Relaxed crystal structures

LaCoN3 (P4bm), no spin, relaxed in r2SCAN:
{"group": "P4bm", "cell": {"a": 4.715, "c": 5.389}, "sites": [["La", "2b", 0.5, 0, 0.53], ["Co", "2a", 0, 0, 0.0481], ["N", "2a", 0, 0, 0.4101], ["N", "4c", 0.098, 0.598, 0.0177]]}

LaCoN3 (P4mm), no spin, relaxed in r2SCAN:
{"group": "P4mm", "cell": {"a": 3.584, "c": 4.689}, "sites": [["La", "1b", 0.5, 0.5, 0.53], ["Co", "1a", 0, 0, 0.05], ["N", "1a", 0, 0, 0.4191], ["N", "2c", 0.5, 0, -0.0571]]}
